Relaxed structures: F-43m AgI(110) on I41/amd Mg2NF(101)

3 cells of AgI(110) on 4 of Mg2NF(101), with [1-1-2] along [010]; the film is strained by +4.2% and −4.1% in the plane and −0.5% along its normal. The learned potential PET-MAD placed the film on the substrate, for up to three pairs of terminations. DFT then relaxed up to 6 Å on each side of the interface, with the rest of the substrate held and the rest of the film rigid, and the same atoms of each slab alone.

The interface (24 Ag, 40 F, 24 I, 80 Mg and 40 N atoms), relaxed in r2SCAN+rVV10:
208
Lattice="-8.3123 0 0 0 -10.8168 0 0 0 50.4" pbc="T T F"
F -6.239 -10.602 7.127
F -2.083 -10.602 7.127
F -4.161 -5.194 7.127
F -0.005 -5.194 7.127
Mg -6.239 -5.42 7.408
Mg -2.083 -5.42 7.408
Mg -4.161 -0.011 7.408
Mg -0.005 -0.011 7.408
N -6.239 -7.244 8.184
N -2.082 -7.244 8.184
N -4.16 -1.835 8.184
N -0.004 -1.835 8.184
Mg -4.16 -7.522 8.264
Mg -0.004 -7.522 8.264
Mg -6.238 -2.114 8.264
Mg -2.082 -2.114 8.264
Mg -6.237 -9.203 8.811
Mg -2.081 -9.203 8.811
Mg -4.159 -3.795 8.811
Mg -0.003 -3.795 8.811
N -4.16 -9.552 9.031
N -0.004 -9.552 9.031
N -6.238 -4.143 9.031
N -2.082 -4.143 9.031
Mg -6.236 -6.107 9.958
Mg -2.08 -6.107 9.958
Mg -4.158 -0.699 9.958
Mg -0.002 -0.699 9.958
F -4.158 -6.468 10.103
F -0.002 -6.468 10.103
F -6.236 -1.059 10.103
F -2.08 -1.059 10.103
F -6.235 -8.722 10.998
F -2.079 -8.722 10.998
F -4.157 -3.314 10.998
F -0.001 -3.314 10.998
Mg -4.157 -9.033 11.12
Mg -0.001 -9.033 11.12
Mg -6.236 -3.625 11.12
Mg -2.079 -3.625 11.12
N -6.235 -5.586 11.978
N -2.079 -5.586 11.978
N -4.157 -0.177 11.978
N -0.001 -0.177 11.978
Mg -4.157 -5.924 12.12
Mg -0.001 -5.924 12.12
Mg -6.235 -0.516 12.12
Mg -2.079 -0.516 12.12
Mg -6.234 -7.554 12.783
Mg -2.078 -7.554 12.783
Mg -4.156 -2.145 12.783
Mg 0 -2.145 12.783
N -4.156 -7.894 12.925
N 0 -7.894 12.925
N -6.234 -2.486 12.925
N -2.078 -2.486 12.925
Mg -4.156 -9.859 13.742
Mg 0 -9.859 13.742
Mg -6.234 -4.45 13.742
Mg -2.078 -4.45 13.742
F -6.234 -10.199 13.884
F -2.078 -10.199 13.884
F -4.156 -4.791 13.884
F 0 -4.791 13.884
F -6.234 -7.096 14.843
F -2.078 -7.096 14.843
F -4.156 -1.687 14.843
F 0 -1.687 14.843
Mg -4.156 -7.436 14.985
Mg 0 -7.436 14.985
Mg -6.234 -2.028 14.985
Mg -2.078 -2.028 14.985
N -4.156 -9.401 15.803
N 0 -9.401 15.803
N -6.234 -3.992 15.803
N -2.078 -3.992 15.803
Mg -6.234 -9.741 15.944
Mg -2.078 -9.741 15.944
Mg -4.156 -4.333 15.944
Mg 0 -4.333 15.944
Mg -6.234 -5.957 16.62
Mg -2.078 -5.957 16.62
Mg -4.156 -0.548 16.62
Mg 0 -0.548 16.62
N -4.156 -6.297 16.762
N 0 -6.297 16.762
N -6.234 -0.889 16.762
N -2.078 -0.889 16.762
Mg -4.156 -8.262 17.579
Mg 0 -8.262 17.579
Mg -6.234 -2.853 17.579
Mg -2.078 -2.853 17.579
F -6.234 -8.602 17.721
F -2.078 -8.602 17.721
F -4.156 -3.194 17.721
F 0 -3.194 17.721
F -6.234 -5.499 18.68
F -2.078 -5.499 18.68
F -4.156 -0.09 18.68
F 0 -0.09 18.68
Mg -4.156 -5.839 18.822
Mg 0 -5.839 18.822
Mg -6.234 -0.431 18.822
Mg -2.078 -0.431 18.822
N -4.156 -7.804 19.64
N 0 -7.804 19.64
N -6.234 -2.395 19.64
N -2.078 -2.395 19.64
Mg -6.234 -8.144 19.781
Mg -2.078 -8.144 19.781
Mg -4.156 -2.736 19.781
Mg 0 -2.736 19.781
Mg -0.006 -9.758 20.446
Mg -2.07 -4.348 20.443
Mg -4.15 -9.786 20.459
Mg -6.242 -4.374 20.459
N -6.245 -10.111 20.6
N -2.067 -10.117 20.593
N -4.147 -4.7 20.6
N -0.009 -4.714 20.596
Mg -2.075 -1.252 21.448
F -6.233 -6.938 21.547
Mg -4.148 -6.675 21.451
Mg -0.01 -6.684 21.459
F -4.154 -1.506 21.529
Mg -6.236 -1.273 21.456
F -2.08 -7.141 21.646
F -0.003 -1.7 21.649
F -4.102 -9.224 22.477
F -0.052 -9.187 22.505
F -6.3 -3.804 22.489
F -2.011 -3.77 22.478
Mg -6.246 -9.591 22.607
Mg -2.07 -9.57 22.628
Mg -4.146 -4.195 22.615
Mg -0.008 -4.201 22.634
N -4.131 -6.137 23.515
N -0.025 -6.15 23.521
N -6.243 -0.756 23.521
N -2.065 -0.713 23.519
Mg -6.234 -6.47 23.701
Mg -4.17 -1.074 23.717
Mg -8.299 -1.035 23.74
Mg -2.077 -6.468 23.753
N -6.204 -8.441 24.319
Mg -4.196 -8.129 24.286
N -4.133 -3.028 24.307
Mg -6.189 -2.804 24.339
Mg -2.122 -2.728 24.277
Mg -8.261 -8.182 24.418
N -2.11 -8.433 24.531
N -0.019 -3.028 24.542
Mg -6.194 -10.26 25.15
F -6.24 -4.965 25.118
Mg -2.131 -10.368 25.22
Mg -8.303 -4.996 25.246
Mg -4.137 -4.83 25.197
F -8.246 -10.364 25.26
F -4.198 -10.559 25.385
F -2.086 -5.114 25.418
Ag -2.334 -7.818 26.635
Ag -0.316 -2.344 26.583
I -7.872 -7.019 27.384
I -5.15 -3.861 27.808
I -1.652 -0.24 27.924
Ag -3.887 -1.603 28.715
Ag -5.915 -7.526 29.279
I -3.147 -7.277 29.272
I -0.351 -3.72 29.37
I -5.945 -10.541 29.469
Ag -2.998 -4.394 29.502
Ag -8.017 -1.286 30.488
I -1.682 -10.53 31.757
Ag -1.613 -7.709 31.758
I -7.224 -6.924 31.757
Ag -7.154 -4.104 31.758
I -4.453 -3.319 31.757
Ag -4.383 -0.498 31.758
I -5.838 -10.53 34.049
Ag -5.769 -7.709 34.05
I -3.067 -6.924 34.049
Ag -2.998 -4.104 34.05
I -0.297 -3.319 34.049
Ag -0.227 -0.498 34.05
I -1.682 -10.53 36.341
Ag -1.613 -7.709 36.342
I -7.224 -6.924 36.341
Ag -7.154 -4.104 36.342
I -4.453 -3.319 36.341
Ag -4.383 -0.498 36.342
I -5.838 -10.53 38.633
Ag -5.769 -7.709 38.634
I -3.067 -6.924 38.633
Ag -2.998 -4.104 38.634
I -0.297 -3.319 38.633
Ag -0.227 -0.498 38.634
I -1.782 -10.389 40.812
I -7.324 -6.783 40.812
I -4.553 -3.177 40.812
Ag -1.703 -7.503 41.107
Ag -7.244 -3.897 41.107
Ag -4.474 -0.292 41.107
Ag -5.412 -8.44 41.987
Ag -2.642 -4.834 41.987
Ag -8.183 -1.228 41.987
I -6.102 -10.773 43.339
I -3.331 -7.167 43.339
I -0.56 -3.561 43.339

The strained slab of F-43m AgI(110) alone (24 Ag and 24 I atoms), relaxed in r2SCAN+rVV10:
48
Lattice="-8.3123 0 0 0 -10.8168 0 0 0 30.24" pbc="T T F"
I -1.947 -10.692 6.979
I -7.489 -7.089 6.975
I -4.712 -3.47 6.977
Ag -1.273 -8.352 8.318
Ag -6.812 -4.742 8.297
Ag -4.045 -1.13 8.326
Ag -5.849 -7.388 9.208
Ag -3.075 -3.783 9.21
Ag -0.309 -0.187 9.21
I -5.933 -10.279 9.512
I -3.158 -6.676 9.506
I -0.382 -3.077 9.503
I -1.676 -10.433 11.683
Ag -1.606 -7.612 11.684
I -7.217 -6.827 11.683
Ag -7.148 -4.006 11.684
I -4.447 -3.222 11.683
Ag -4.377 -0.401 11.684
I -5.832 -10.433 13.975
Ag -5.762 -7.612 13.976
I -3.061 -6.827 13.975
Ag -2.992 -4.006 13.976
I -0.29 -3.222 13.975
Ag -0.221 -0.401 13.976
I -1.676 -10.433 16.267
Ag -1.606 -7.612 16.267
I -7.217 -6.827 16.267
Ag -7.148 -4.006 16.267
I -4.447 -3.222 16.267
Ag -4.377 -0.401 16.267
I -5.832 -10.433 18.559
Ag -5.762 -7.612 18.559
I -3.061 -6.827 18.559
Ag -2.992 -4.006 18.559
I -0.29 -3.222 18.559
Ag -0.221 -0.401 18.559
I -1.776 -10.291 20.738
I -7.317 -6.686 20.738
I -4.547 -3.08 20.738
Ag -1.696 -7.406 21.033
Ag -7.238 -3.8 21.033
Ag -4.467 -0.195 21.033
Ag -5.406 -8.342 21.913
Ag -2.635 -4.737 21.913
Ag -8.177 -1.131 21.913
I -6.095 -10.675 23.265
I -3.325 -7.07 23.265
I -0.554 -3.464 23.265
